Relaxed structures from a DFT study of these cases:
- the Σ3 (111)[1-10] symmetric tilt grain boundary in CsCl-type NiAl; pulled along its normal at 0 K with the lateral lattice held, 32-site bicrystal 4.0 Å across at its narrowest with boundaries 14 Å apart
- a perfect crystal of CsCl-type NiAl; pulled normal to (111) at 0 K with the lateral lattice held and no shear, in its smallest cell

They can include metastable forms, forms that only their symmetry keeps from distorting, and reference structures, such as a clean host or a free molecule. Many lattices were held, and may come from another functional. Learned potentials proposed many of the starting structures, and made any amorphous part.

A periodic cell (16 Al and 16 Ni atoms), relaxed in PBEsol with the lattice held, which leaves a tensile stress of 24.7 GPa along z:
32
Lattice="4.0488 0 0 2.0244 3.5063 0 0 0 32.4073" pbc="T T T"
Al 0.989 0.568 0.006
Ni 5.049 2.913 1.561
Al 3.024 1.743 2.456
Ni 0.998 0.575 3.364
Al 5.048 2.912 4.309
Ni 3.024 1.743 5.254
Al 1 0.574 6.192
Ni 5.05 2.911 7.204
Al 3.026 1.743 8.092
Ni 1.003 0.574 8.98
Al 5.053 2.913 9.993
Ni 3.029 1.745 10.931
Al 1.004 0.577 11.876
Ni 5.053 2.915 12.823
Al 3.029 1.746 13.729
Ni 1.004 0.577 14.626
Al 5.066 2.915 16.169
Ni 1.004 0.574 17.744
Al 3.03 1.744 18.642
Ni 5.054 2.913 19.557
Al 1.005 0.575 20.496
Ni 3.029 1.745 21.437
Al 5.054 2.913 22.379
Ni 1.004 0.576 23.393
Al 3.027 1.744 24.279
Ni 5.051 2.911 25.164
Al 1.001 0.574 26.179
Ni 3.025 1.742 27.12
Al 5.049 2.911 28.064
Ni 1 0.573 29.001
Al 3.024 1.742 29.918
Ni 5.05 2.912 30.818

A periodic cell (16 Al and 16 Ni atoms), relaxed in RPBE with the lattice held, which leaves a compressive stress of 0.0 GPa along z:
32
Lattice="4.1241 0 0 2.062 3.5716 0 0 0 27.6236" pbc="T T T"
Al 1.038 0.595 0.003
Ni 5.158 2.976 1.209
Al 3.095 1.784 1.792
Ni 1.033 0.593 2.625
Al 5.155 2.973 3.594
Ni 3.091 1.782 4.376
Al 1.029 0.591 5.207
Ni 5.151 2.97 6.094
Al 3.089 1.78 6.91
Ni 1.026 0.589 7.725
Al 5.149 2.97 8.612
Ni 3.085 1.78 9.443
Al 1.022 0.587 10.224
Ni 5.145 2.966 11.194
Al 3.083 1.775 12.027
Ni 1.02 0.583 12.61
Al 5.143 2.966 13.815
Ni 1.021 0.588 15.021
Al 3.084 1.779 15.604
Ni 5.146 2.97 16.437
Al 1.023 0.589 17.407
Ni 3.087 1.78 18.189
Al 5.15 2.971 19.019
Ni 1.028 0.591 19.906
Al 3.09 1.782 20.722
Ni 5.152 2.973 21.538
Al 1.029 0.592 22.424
Ni 3.091 1.782 23.254
Al 5.155 2.974 24.036
Ni 1.033 0.592 25.006
Al 3.096 1.783 25.839
Ni 5.159 2.974 26.422

A periodic cell (16 Al and 16 Ni atoms), relaxed in RPBE with the lattice held, which leaves a tensile stress of 7.0 GPa along z:
32
Lattice="4.1241 0 0 2.062 3.5716 0 0 0 28.4523" pbc="T T T"
Al 1.029 0.59 0.004
Ni 5.151 2.968 1.247
Al 3.089 1.778 1.891
Ni 1.027 0.588 2.71
Al 5.151 2.97 3.701
Ni 3.088 1.779 4.534
Al 1.026 0.588 5.37
Ni 5.15 2.97 6.276
Al 3.088 1.779 7.117
Ni 1.025 0.588 7.957
Al 5.149 2.969 8.863
Ni 3.087 1.778 9.699
Al 1.024 0.587 10.532
Ni 5.147 2.968 11.524
Al 3.086 1.777 12.343
Ni 1.023 0.587 12.987
Al 5.146 2.966 14.23
Ni 1.024 0.587 15.472
Al 3.086 1.778 16.117
Ni 5.148 2.968 16.935
Al 1.025 0.587 17.927
Ni 3.088 1.778 18.761
Al 5.15 2.969 19.596
Ni 1.025 0.588 20.502
Al 3.088 1.779 21.343
Ni 5.151 2.97 22.184
Al 1.027 0.589 23.09
Ni 3.089 1.78 23.925
Al 5.152 2.97 24.759
Ni 1.028 0.588 25.75
Al 3.089 1.779 26.569
Ni 5.152 2.969 27.214

A periodic cell (16 Al and 16 Ni atoms), relaxed in RPBE with the lattice held, which leaves a tensile stress of 12.2 GPa along z:
32
Lattice="4.1241 0 0 2.062 3.5716 0 0 0 29.281" pbc="T T T"
Al 1.035 0.586 0
Ni 5.155 2.965 1.282
Al 3.094 1.775 1.982
Ni 1.033 0.585 2.795
Al 5.155 2.965 3.804
Ni 3.091 1.774 4.687
Al 1.03 0.584 5.53
Ni 5.155 2.964 6.456
Al 3.092 1.773 7.319
Ni 1.029 0.582 8.184
Al 5.154 2.964 9.11
Ni 3.092 1.774 9.952
Al 1.029 0.583 10.836
Ni 5.151 2.964 11.846
Al 3.09 1.774 12.657
Ni 1.029 0.584 13.358
Al 5.149 2.963 14.64
Ni 1.029 0.584 15.922
Al 3.09 1.774 16.622
Ni 5.151 2.964 17.436
Al 1.028 0.583 18.444
Ni 3.092 1.774 19.327
Al 5.154 2.965 20.17
Ni 1.029 0.583 21.095
Al 3.092 1.774 21.96
Ni 5.154 2.966 22.826
Al 1.03 0.584 23.75
Ni 3.091 1.774 24.592
Al 5.155 2.966 25.477
Ni 1.033 0.585 26.486
Al 3.094 1.775 27.298
Ni 5.155 2.965 27.999

A periodic cell (16 Al and 16 Ni atoms), relaxed in RPBE with the lattice held, which leaves a tensile stress of 15.8 GPa along z:
32
Lattice="4.1241 0 0 2.062 3.5716 0 0 0 30.1097" pbc="T T T"
Al 1.031 0.587 0
Ni 5.152 2.966 1.324
Al 3.091 1.776 2.082
Ni 1.031 0.586 2.906
Al 5.153 2.966 3.915
Ni 3.09 1.775 4.843
Al 1.029 0.585 5.697
Ni 5.153 2.967 6.646
Al 3.09 1.776 7.527
Ni 1.027 0.584 8.409
Al 5.152 2.966 9.358
Ni 3.091 1.776 10.209
Al 1.029 0.585 11.14
Ni 5.152 2.966 12.151
Al 3.091 1.776 12.971
Ni 1.03 0.586 13.732
Al 5.15 2.965 15.054
Ni 1.029 0.585 16.378
Al 3.09 1.775 17.138
Ni 5.151 2.964 17.96
Al 1.028 0.584 18.97
Ni 3.092 1.774 19.903
Al 5.153 2.965 20.752
Ni 1.028 0.583 21.697
Al 3.091 1.774 22.583
Ni 5.154 2.965 23.469
Al 1.029 0.584 24.414
Ni 3.09 1.775 25.26
Al 5.153 2.966 26.196
Ni 1.03 0.586 27.208
Al 3.091 1.775 28.027
Ni 5.152 2.965 28.787

A periodic cell (16 Al and 16 Ni atoms), relaxed in RPBE with the lattice held, which leaves a tensile stress of 18.1 GPa along z:
32
Lattice="4.1241 0 0 2.062 3.5716 0 0 0 30.9384" pbc="T T T"
Ni 5.148 2.969 1.368
Al 3.087 1.779 2.186
Ni 1.026 0.589 3.035
Al 5.149 2.969 4.032
Ni 3.086 1.779 4.996
Al 1.025 0.589 5.864
Ni 5.15 2.97 6.837
Al 3.088 1.78 7.732
Ni 1.025 0.589 8.628
Al 5.151 2.971 9.602
Ni 3.09 1.782 10.47
Al 1.027 0.59 11.433
Ni 5.149 2.97 12.429
Al 3.088 1.78 13.279
Ni 1.027 0.59 14.096
Al 5.15 2.97 15.469
Ni 1.027 0.589 16.838
Al 3.088 1.78 17.656
Ni 5.15 2.969 18.503
Al 1.026 0.589 19.501
Ni 3.089 1.781 20.465
Al 5.15 2.971 21.332
Ni 1.024 0.589 22.304
Al 3.087 1.78 23.202
Ni 5.149 2.971 24.1
Al 1.025 0.589 25.07
Ni 3.087 1.78 25.934
Al 5.149 2.969 26.902
Ni 1.025 0.589 27.901
Al 3.086 1.779 28.747
Ni 5.148 2.969 29.565
Al 1.025 0.587 30.935

A periodic cell (16 Al and 16 Ni atoms), relaxed in RPBE with the lattice held, which leaves a tensile stress of 19.8 GPa along z:
32
Lattice="4.1241 0 0 2.062 3.5716 0 0 0 31.7671" pbc="T T T"
Ni 5.147 2.967 1.428
Al 3.085 1.777 2.303
Ni 1.024 0.587 3.184
Al 5.148 2.968 4.163
Ni 3.085 1.779 5.138
Al 1.024 0.59 6.036
Ni 5.148 2.972 7.033
Al 3.087 1.781 7.937
Ni 1.024 0.591 8.84
Al 5.148 2.973 9.837
Ni 3.087 1.782 10.732
Al 1.025 0.591 11.71
Ni 5.148 2.972 12.691
Al 3.086 1.781 13.57
Ni 1.023 0.591 14.446
Al 5.151 2.973 15.881
Ni 1.022 0.591 17.315
Al 3.084 1.781 18.19
Ni 5.146 2.971 19.068
Al 1.022 0.59 20.05
Ni 3.085 1.781 21.028
Al 5.147 2.97 21.923
Ni 1.022 0.588 22.918
Al 3.084 1.778 23.823
Ni 5.146 2.969 24.729
Al 1.021 0.586 25.724
Ni 3.083 1.776 26.616
Al 5.145 2.966 27.597
Ni 1.022 0.586 28.583
Al 3.084 1.776 29.456
Ni 5.146 2.968 30.329
Al 1.019 0.585 31.756

A periodic cell (16 Al and 16 Ni atoms), relaxed in RPBE with the lattice held, which leaves a tensile stress of 20.7 GPa along z:
32
Lattice="4.1241 0 0 2.062 3.5716 0 0 0 32.5959" pbc="T T T"
Ni 5.156 2.972 1.519
Al 3.093 1.782 2.449
Ni 1.03 0.59 3.362
Al 5.154 2.972 4.317
Ni 3.093 1.783 5.285
Al 1.031 0.592 6.218
Ni 5.156 2.972 7.237
Al 3.094 1.782 8.142
Ni 1.032 0.592 9.043
Al 5.157 2.974 10.064
Ni 3.094 1.783 11
Al 1.032 0.593 11.966
Ni 5.156 2.973 12.916
Al 3.093 1.783 13.835
Ni 1.029 0.592 14.77
Al 5.165 2.98 16.315
Ni 1.031 0.593 17.821
Al 3.094 1.785 18.747
Ni 5.157 2.976 19.654
Al 1.032 0.595 20.615
Ni 3.095 1.785 21.586
Al 5.157 2.976 22.518
Ni 1.032 0.595 23.536
Al 3.094 1.785 24.44
Ni 5.155 2.976 25.344
Al 1.031 0.594 26.364
Ni 3.093 1.785 27.299
Al 5.155 2.975 28.265
Ni 1.03 0.594 29.221
Al 3.094 1.785 30.134
Ni 5.157 2.977 31.064
Al 1.021 0.587 32.591

A periodic cell (1 Al and 1 Ni atoms), relaxed in r2SCAN with the lattice held, which leaves a tensile stress of 0.2 GPa along z:
2
Lattice="0 -2.3368 1.6524 2.0238 1.1684 1.6524 -2.0238 1.1684 1.6524" pbc="T T T"
Ni 0 0 0
Al 0 0 2.479

A periodic cell (1 Al and 1 Ni atoms), relaxed in r2SCAN with the lattice held, which leaves a tensile stress of 9.7 GPa along z:
2
Lattice="0 -2.3368 1.702 2.0238 1.1684 1.702 -2.0238 1.1684 1.702" pbc="T T T"
Ni 0 0 0
Al 0 0 2.553

A periodic cell (1 Al and 1 Ni atoms), relaxed in r2SCAN with the lattice held, which leaves a tensile stress of 16.6 GPa along z:
2
Lattice="0 -2.3368 1.7515 2.0238 1.1684 1.7515 -2.0238 1.1684 1.7515" pbc="T T T"
Ni 0 0 0
Al 0 0 2.627

A periodic cell (1 Al and 1 Ni atoms), relaxed in r2SCAN with the lattice held, which leaves a tensile stress of 21.4 GPa along z:
2
Lattice="0 -2.3368 1.8011 2.0238 1.1684 1.8011 -2.0238 1.1684 1.8011" pbc="T T T"
Ni 0 0 0
Al 0 0 2.702

A periodic cell (1 Al and 1 Ni atoms), relaxed in r2SCAN with the lattice held, which leaves a tensile stress of 24.9 GPa along z:
2
Lattice="0 -2.3368 1.8507 2.0238 1.1684 1.8507 -2.0238 1.1684 1.8507" pbc="T T T"
Ni 0 0 0
Al 0 0 2.776

A periodic cell (1 Al and 1 Ni atoms), relaxed in r2SCAN with the lattice held, which leaves a tensile stress of 27.3 GPa along z:
2
Lattice="0 -2.3368 1.9003 2.0238 1.1684 1.9003 -2.0238 1.1684 1.9003" pbc="T T T"
Ni 0 0 0
Al 0 0 2.85

A periodic cell (1 Al and 1 Ni atoms), relaxed in r2SCAN with the lattice held, which leaves a tensile stress of 28.7 GPa along z:
2
Lattice="0 -2.3368 1.9498 2.0238 1.1684 1.9498 -2.0238 1.1684 1.9498" pbc="T T T"
Ni 0 0 0
Al 0 0 2.925
